Relaxed structures: P63mc ZnO(11-20) on P4/nmm SnO(001)

1 cell of ZnO(11-20) on 2 of SnO(001), with [1-100] along [110]; the film is strained by +3.2% and −4.1% in the plane and +0.8% along its normal. The learned potential PET-MAD placed the film on the substrate, for up to three pairs of terminations. DFT then relaxed up to 6 Å on each side of the interface, with the rest of the substrate held and the rest of the film rigid, and the same atoms of each slab alone.

The strained slab of P63mc ZnO(11-20) alone (28 O and 28 Zn atoms), relaxed in r2SCAN+rVV10:
56
Lattice="3.7972 3.7972 0 -3.7972 3.7972 0 0 0 34.56" pbc="T T F"
O -0.362 1.715 6.706
O 0.173 6.049 6.705
Zn -3.08 4.027 6.942
Zn 1.659 4.971 6.944
Zn -0.255 2.827 8.293
O 1.536 3.607 8.335
O -1.719 4.15 8.336
Zn -0.939 5.94 8.292
O -0.381 1.706 9.946
O 0.18 6.066 9.946
Zn -2.821 4.068 9.98
Zn 1.615 4.707 9.98
Zn -0.289 2.789 11.579
O 1.511 3.586 11.585
O -1.7 4.172 11.585
Zn -0.905 5.971 11.579
O -0.393 1.689 13.205
Zn -2.803 4.076 13.204
Zn 1.604 4.686 13.205
O 0.196 6.076 13.205
Zn -0.295 2.788 14.834
O 1.506 3.587 14.834
O -1.702 4.177 14.833
Zn -0.905 5.975 14.833
O -0.393 1.689 16.463
Zn -2.803 4.076 16.462
Zn 1.604 4.686 16.463
O 0.196 6.076 16.462
Zn -0.295 2.788 18.092
O 1.506 3.587 18.092
O -1.702 4.177 18.091
Zn -0.905 5.975 18.091
O -0.393 1.689 19.721
Zn -2.803 4.076 19.72
Zn 1.604 4.686 19.721
O 0.196 6.076 19.72
Zn -0.295 2.788 21.35
O 1.506 3.587 21.349
O -1.702 4.177 21.349
Zn -0.905 5.975 21.349
O -0.393 1.689 22.978
Zn -2.803 4.076 22.978
Zn 1.604 4.686 22.978
O 0.196 6.076 22.978
Zn -0.289 2.81 24.581
O 1.512 3.607 24.614
O -1.722 4.171 24.613
Zn -0.927 5.971 24.58
O -0.367 1.712 26.226
O 0.175 6.052 26.224
Zn -2.842 4.044 26.267
Zn 1.639 4.728 26.267
Zn -0.244 3.075 27.616
Zn -1.186 5.929 27.618
O 1.532 3.617 27.855
O -1.73 4.153 27.854
